Relaxed structures: P63/mmc Mg(0001) on P63/mmc Pt2B(0001)

16 cells of Mg(0001) on 19 of Pt2B(0001), with [2-1-10] along [7-810]; the film is strained by +1.4% and +1.4% in the plane and −0.6% along its normal. The learned potential PET-MAD placed the film on the substrate, for up to three pairs of terminations. DFT then relaxed up to 6 Å on each side of the interface, with the rest of the substrate held and the rest of the film rigid, and the same atoms of each slab alone.

The interface (B57Mg80Pt114), relaxed in r2SCAN+rVV10:
251
Lattice="-1.4616 -12.6581 0 10.2315 -7.5949 0 0 0 40.32" pbc="T T F"
Pt 8.772 -18.57 7.339
Pt 4.387 -16.038 7.339
Pt 7.31 -16.038 7.339
Pt 0.002 -13.507 7.339
Pt 2.925 -13.507 7.339
Pt 5.849 -13.507 7.339
Pt 8.772 -13.507 7.339
Pt 1.464 -10.975 7.339
Pt 4.387 -10.975 7.339
Pt 7.31 -10.975 7.339
Pt 0.002 -8.443 7.339
Pt 2.925 -8.443 7.339
Pt 5.849 -8.443 7.339
Pt 8.772 -8.443 7.339
Pt 1.464 -5.912 7.339
Pt 4.387 -5.912 7.339
Pt 7.31 -5.912 7.339
Pt 0.002 -3.38 7.339
Pt 2.925 -3.38 7.339
B 5.851 -16.878 8.681
B 8.775 -16.878 8.681
B 1.467 -14.347 8.681
B 4.39 -14.347 8.681
B 7.313 -14.347 8.681
B 0.005 -11.815 8.681
B 2.928 -11.815 8.681
B 5.851 -11.815 8.681
B 8.775 -11.815 8.681
B 1.467 -9.284 8.681
B 4.39 -9.284 8.681
B 7.313 -9.284 8.681
B 0.005 -6.752 8.681
B 2.928 -6.752 8.681
B 5.851 -6.752 8.681
B 8.775 -6.752 8.681
B 1.467 -4.22 8.681
B 4.39 -4.22 8.681
B 0.005 -1.689 8.681
Pt 8.773 -18.562 10.134
Pt 4.388 -16.031 10.134
Pt 7.312 -16.031 10.134
Pt 0.004 -13.499 10.134
Pt 2.927 -13.499 10.134
Pt 5.85 -13.499 10.134
Pt 8.773 -13.499 10.134
Pt 1.465 -10.967 10.134
Pt 4.388 -10.967 10.134
Pt 7.312 -10.967 10.134
Pt 0.003 -8.436 10.134
Pt 2.927 -8.436 10.134
Pt 5.85 -8.436 10.134
Pt 8.773 -8.436 10.134
Pt 1.465 -5.904 10.134
Pt 4.388 -5.904 10.134
Pt 7.312 -5.904 10.134
Pt 0.004 -3.373 10.134
Pt 2.927 -3.373 10.134
Pt 5.846 -16.878 12.508
Pt 8.77 -16.878 12.508
Pt 1.462 -14.346 12.508
Pt 4.385 -14.346 12.508
Pt 7.308 -14.346 12.508
Pt 0 -11.814 12.508
Pt 2.923 -11.814 12.508
Pt 5.846 -11.814 12.508
Pt 8.77 -11.814 12.508
Pt 1.462 -9.283 12.508
Pt 4.385 -9.283 12.508
Pt 7.308 -9.283 12.508
Pt 0 -6.751 12.508
Pt 2.923 -6.751 12.508
Pt 5.846 -6.751 12.508
Pt 8.77 -6.751 12.508
Pt 1.462 -4.219 12.508
Pt 4.385 -4.219 12.508
Pt 0 -1.688 12.508
B 8.77 -18.565 13.894
B 4.385 -16.034 13.894
B 7.308 -16.034 13.894
B 0 -13.502 13.894
B 2.923 -13.502 13.894
B 5.846 -13.502 13.894
B 8.77 -13.502 13.894
B 1.462 -10.97 13.894
B 4.385 -10.97 13.894
B 7.308 -10.97 13.894
B 0 -8.439 13.894
B 2.923 -8.439 13.894
B 5.846 -8.439 13.894
B 8.77 -8.439 13.894
B 1.462 -5.907 13.894
B 4.385 -5.907 13.894
B 7.308 -5.907 13.894
B 0 -3.376 13.894
B 2.923 -3.376 13.894
Pt 5.846 -16.878 15.28
Pt 8.77 -16.878 15.28
Pt 1.462 -14.346 15.28
Pt 4.385 -14.346 15.28
Pt 7.308 -14.346 15.28
Pt 0 -11.814 15.28
Pt 2.923 -11.814 15.28
Pt 5.846 -11.814 15.28
Pt 8.77 -11.814 15.28
Pt 1.462 -9.283 15.28
Pt 4.385 -9.283 15.28
Pt 7.308 -9.283 15.28
Pt 0 -6.751 15.28
Pt 2.923 -6.751 15.28
Pt 5.846 -6.751 15.28
Pt 8.77 -6.751 15.28
Pt 1.462 -4.219 15.28
Pt 4.385 -4.219 15.28
Pt 0 -1.688 15.28
Pt 8.744 -18.554 17.619
Pt 7.337 -11.011 17.618
Pt 4.398 -10.949 17.641
Pt 0.039 -8.448 17.639
Pt 4.381 -5.921 17.642
Pt 2.967 -3.344 17.618
Pt 4.413 -16.055 17.668
Pt 7.335 -16.012 17.671
Pt 0 -13.486 17.692
Pt 2.944 -13.49 17.695
Pt 5.835 -13.503 17.671
Pt 8.794 -13.518 17.696
Pt 1.456 -10.994 17.669
Pt 8.78 -8.458 17.686
Pt 2.942 -8.44 17.708
Pt 5.896 -8.447 17.671
Pt 1.468 -5.88 17.672
Pt 7.307 -5.911 17.698
Pt 0.035 -3.373 17.686
B 5.914 -16.87 19.014
B 8.81 -16.851 18.995
B 4.382 -14.397 19.016
B 1.469 -14.298 19.02
B 7.288 -14.305 19.013
B -0.053 -11.79 19.012
B 2.949 -11.786 19.015
B 5.832 -11.805 18.995
B 8.825 -11.832 19.017
B 7.342 -9.35 19.014
B 1.509 -9.337 19.008
B 4.436 -9.232 19.009
B 0.034 -6.771 19.018
B 5.83 -6.755 19.018
B 8.752 -6.777 19.017
B 2.878 -6.75 19.009
B 1.529 -4.171 19.009
B 4.406 -4.248 18.996
B 0.016 -1.69 19.022
Pt 8.692 -18.521 20.346
Pt 7.336 -11.071 20.344
Pt 3.018 -3.312 20.346
Pt 4.438 -16.127 20.442
Pt 7.379 -15.959 20.449
Pt 5.769 -13.496 20.448
Pt 1.437 -11.055 20.444
Pt 4.394 -10.888 20.389
Pt 0.1 -8.474 20.387
Pt 4.327 -5.957 20.391
Pt 1.429 -5.834 20.45
Pt -0.022 -13.471 20.487
Pt 2.968 -13.478 20.485
Pt 8.79 -13.542 20.485
Pt 8.781 -8.485 20.478
Pt 2.944 -8.444 20.509
Pt 5.955 -8.431 20.451
Pt 7.287 -5.9 20.486
Pt 0.057 -3.368 20.477
Mg 1.753 -9.734 22.645
Mg 4.637 -8.851 22.644
Mg 7.653 -7.404 22.65
Mg 2.42 -6.798 22.645
Mg -0.332 -4.903 22.65
Mg 0.014 -1.712 22.644
Mg 6.542 -16.989 22.66
Mg 3.976 -14.908 22.661
Mg 7.063 -13.745 22.662
Mg 1.498 -13.079 22.653
Mg 4.462 -12.027 22.674
Mg -0.912 -8.002 22.679
Mg 5.272 -5.37 22.684
Mg -0.896 -11.31 22.765
Mg 7.309 -10.373 22.778
Mg 2.406 -3.734 22.766
Mg 2.562 -11.612 25.242
Mg 5.849 -7.22 25.245
Mg 0.4 -6.57 25.242
Mg 7.323 -18.597 25.27
Mg 4.767 -16.679 25.296
Mg 7.671 -15.435 25.296
Mg 2.201 -14.799 25.271
Mg 5.141 -13.541 25.293
Mg -0.332 -12.926 25.305
Mg 8.054 -12.263 25.273
Mg 5.477 -10.384 25.289
Mg 0.004 -9.716 25.287
Mg 8.434 -9.07 25.304
Mg 2.937 -8.467 25.302
Mg 3.322 -5.311 25.29
Mg 0.712 -3.408 25.303
Mg 6.588 -16.904 27.853
Mg 4.03 -15.005 27.853
Mg 6.954 -13.739 27.853
Mg 1.473 -13.107 27.853
Mg 4.396 -11.841 27.853
Mg -1.085 -11.208 27.853
Mg 7.319 -10.575 27.853
Mg 1.838 -9.942 27.853
Mg 4.761 -8.676 27.853
Mg -0.72 -8.043 27.853
Mg 7.685 -7.41 27.853
Mg 2.204 -6.777 27.853
Mg 5.127 -5.512 27.853
Mg -0.354 -4.879 27.853
Mg 2.569 -3.613 27.853
Mg 0.011 -1.714 27.853
Mg 7.319 -18.595 30.433
Mg 4.761 -16.696 30.433
Mg 7.684 -15.43 30.433
Mg 2.203 -14.797 30.433
Mg 5.127 -13.531 30.433
Mg -0.355 -12.898 30.433
Mg 8.05 -12.265 30.433
Mg 2.569 -11.633 30.433
Mg 5.492 -10.367 30.433
Mg 0.011 -9.734 30.433
Mg 8.415 -9.101 30.433
Mg 2.934 -8.468 30.433
Mg 5.857 -7.202 30.433
Mg 0.376 -6.569 30.433
Mg 3.299 -5.303 30.433
Mg 0.742 -3.405 30.433
Mg 6.589 -16.905 33.032
Mg 4.031 -15.006 33.032
Mg 6.954 -13.74 33.032
Mg 1.473 -13.107 33.032
Mg 4.396 -11.841 33.032
Mg -1.085 -11.209 33.032
Mg 7.319 -10.576 33.032
Mg 1.838 -9.943 33.032
Mg 4.762 -8.677 33.032
Mg -0.72 -8.044 33.032
Mg 7.685 -7.411 33.032
Mg 2.204 -6.778 33.032
Mg 5.127 -5.512 33.032
Mg -0.354 -4.879 33.032
Mg 2.569 -3.614 33.032
Mg 0.011 -1.715 33.032

The strained slab of P63/mmc Mg(0001) alone (Mg80), relaxed in r2SCAN+rVV10:
80
Lattice="-1.4616 -12.6581 0 10.2315 -7.5949 0 0 0 24" pbc="T T F"
Mg 6.586 -16.908 6.825
Mg 4.032 -15.005 6.824
Mg 6.959 -13.745 6.825
Mg 1.472 -13.108 6.823
Mg 4.398 -11.846 6.824
Mg -1.085 -11.21 6.825
Mg 7.321 -10.579 6.825
Mg 1.841 -9.944 6.823
Mg 4.761 -8.678 6.823
Mg -0.722 -8.044 6.824
Mg 7.686 -7.416 6.823
Mg 2.204 -6.783 6.823
Mg 5.131 -5.513 6.824
Mg -0.35 -4.88 6.822
Mg 2.571 -3.615 6.825
Mg 0.013 -1.717 6.824
Mg 7.319 -18.595 9.422
Mg 4.761 -16.696 9.423
Mg 7.685 -15.433 9.424
Mg 2.205 -14.797 9.421
Mg 5.128 -13.532 9.423
Mg -0.354 -12.899 9.423
Mg 8.052 -12.268 9.421
Mg 2.569 -11.634 9.421
Mg 5.493 -10.368 9.422
Mg 0.012 -9.734 9.422
Mg 8.417 -9.103 9.423
Mg 2.936 -8.469 9.426
Mg 5.859 -7.204 9.421
Mg 0.378 -6.57 9.421
Mg 3.301 -5.305 9.422
Mg 0.743 -3.405 9.423
Mg 6.591 -16.907 11.999
Mg 4.033 -15.009 11.999
Mg 6.956 -13.743 11.999
Mg 1.475 -13.11 11.999
Mg 4.398 -11.844 11.999
Mg -1.083 -11.211 11.999
Mg 7.321 -10.578 11.999
Mg 1.84 -9.945 11.999
Mg 4.764 -8.68 11.999
Mg -0.718 -8.047 11.999
Mg 7.687 -7.414 11.999
Mg 2.206 -6.781 11.999
Mg 5.129 -5.515 11.999
Mg -0.352 -4.882 11.999
Mg 2.571 -3.616 11.999
Mg 0.013 -1.718 11.999
Mg 7.321 -18.598 14.579
Mg 4.763 -16.699 14.579
Mg 7.687 -15.433 14.579
Mg 2.205 -14.8 14.579
Mg 5.129 -13.535 14.579
Mg -0.352 -12.902 14.579
Mg 8.052 -12.269 14.579
Mg 2.571 -11.636 14.579
Mg 5.494 -10.37 14.579
Mg 0.013 -9.737 14.579
Mg 8.417 -9.104 14.579
Mg 2.936 -8.471 14.579
Mg 5.86 -7.205 14.579
Mg 0.378 -6.573 14.579
Mg 3.302 -5.307 14.579
Mg 0.744 -3.408 14.579
Mg 6.591 -16.908 17.178
Mg 4.033 -15.009 17.178
Mg 6.956 -13.743 17.178
Mg 1.475 -13.111 17.178
Mg 4.398 -11.845 17.178
Mg -1.083 -11.212 17.178
Mg 7.322 -10.579 17.178
Mg 1.841 -9.946 17.178
Mg 4.764 -8.68 17.178
Mg -0.717 -8.047 17.178
Mg 7.687 -7.414 17.178
Mg 2.206 -6.781 17.178
Mg 5.129 -5.516 17.178
Mg -0.352 -4.883 17.178
Mg 2.571 -3.617 17.178
Mg 0.013 -1.718 17.178
